Relaxed surfaces of Nd3Bi2O2 (I4/mmm)

Miller indices refer to the conventional cell with roughly a = 4.0 Å, c = 21.5 Å. A slab's termination, or an adsorbate's site, needn't be the most stable one. Unless it was free, the lattice is the bulk crystal's, which may come from another functional.

A (105) slab (8 Bi, 12 Nd and 8 O atoms), relaxed in r2SCAN+rVV10:
28
Lattice="3.9766 0 0 -1.9883 14.7926 0 0 0 25.8263" pbc="T T F"
O 1.988 12.241 7.672
Bi 0 7 8.259
Nd 1.988 10.038 8.45
Nd 0 13.104 8.412
Bi 0 1.461 8.474
Nd 1.988 4.265 8.806
O 0 10.924 9.18
O 1.988 9.587 10.676
Nd 1.988 1.368 11.391
Bi 0 4.257 11.429
Nd 1.988 7.351 11.377
Nd 0 10.47 11.517
Bi 1.988 13.471 11.466
O 0 8.224 12.184
O 1.988 6.756 13.642
Nd 1.988 4.51 14.309
Bi 0 1.509 14.36
Nd 0 7.629 14.449
Bi 1.988 10.723 14.398
Nd 0 13.612 14.435
O 0 5.393 15.15
O 1.988 4.056 16.646
Nd 0 10.715 17.021
Nd 1.988 1.877 17.415
Nd 0 4.942 17.376
Bi 1.988 13.519 17.352
Bi 1.988 7.981 17.567
O 0 2.739 18.154

A (107) slab (10 Bi, 15 Nd and 10 O atoms), relaxed in r2SCAN+rVV10 with the first 12 atoms held:
35
Lattice="3.9766 0 0 -1.9883 17.7116 0 0 0 27.5463" pbc="T T F"
Nd 0 14.024 12.116
O 0 11.724 12.408
Bi 1.988 16.998 12.679
Nd 1.988 2.087 13.023
Bi 0 4.888 13.368
O 1.988 10.162 13.638
Nd 1.988 7.862 13.93
Nd 0 10.899 14.575
O 0 8.599 14.868
Bi 1.988 13.873 15.138
Nd 0 16.674 15.482
Bi 0 1.764 15.827
Nd 1.988 9.04 8.348
Bi 0 11.562 8.271
Bi 0 6.453 8.468
O 1.988 16.524 8.664
Nd 1.988 14.25 9.037
Nd 0 17.234 9.579
O 0 14.965 9.96
Bi 0 2.373 10.197
Nd 1.988 5.015 10.64
Bi 0 8.161 10.931
O 1.988 13.35 11.159
Nd 1.988 11.075 11.451
O 1.988 7.023 16.137
Nd 1.988 4.696 16.373
Nd 0 7.815 17.003
O 0 5.465 17.486
Bi 1.988 10.626 17.745
Nd 0 13.421 17.688
Bi 1.988 16.079 18.364
O 1.988 3.648 18.528
Nd 1.988 1.24 18.753
Nd 0 4.181 19.405
O 0 1.968 19.687

A (101) slab (8 Bi, 12 Nd and 8 O atoms), relaxed in r2SCAN+rVV10:
28
Lattice="3.9766 0 0 -1.9883 11.1329 0 0 0 30.4552" pbc="T T F"
O 0 5.138 8.278
Bi 1.988 1.172 8.654
Nd 1.988 6.127 8.658
Nd 0 3.524 10.028
Nd 1.988 10.206 9.955
O 1.988 4.661 10.286
Bi 0 7.864 10.854
Bi 1.988 0.885 11.881
O 0 4.277 12.24
Nd 1.988 5.478 12.505
Nd 1.988 9.561 13.452
Nd 0 2.792 14.038
O 1.988 3.977 14.244
Bi 0 7.311 14.916
Bi 1.988 0.271 15.539
O 0 3.604 16.211
Nd 1.988 4.79 16.417
Nd 1.988 9.153 17.003
Nd 0 2.104 17.95
O 1.988 3.305 18.215
Bi 0 6.697 18.574
Bi 0 10.851 19.601
O 0 2.921 20.169
Nd 1.988 4.058 20.427
Nd 1.988 8.509 20.5
Nd 0 1.455 21.797
Bi 0 6.41 21.801
O 1.988 2.444 22.177
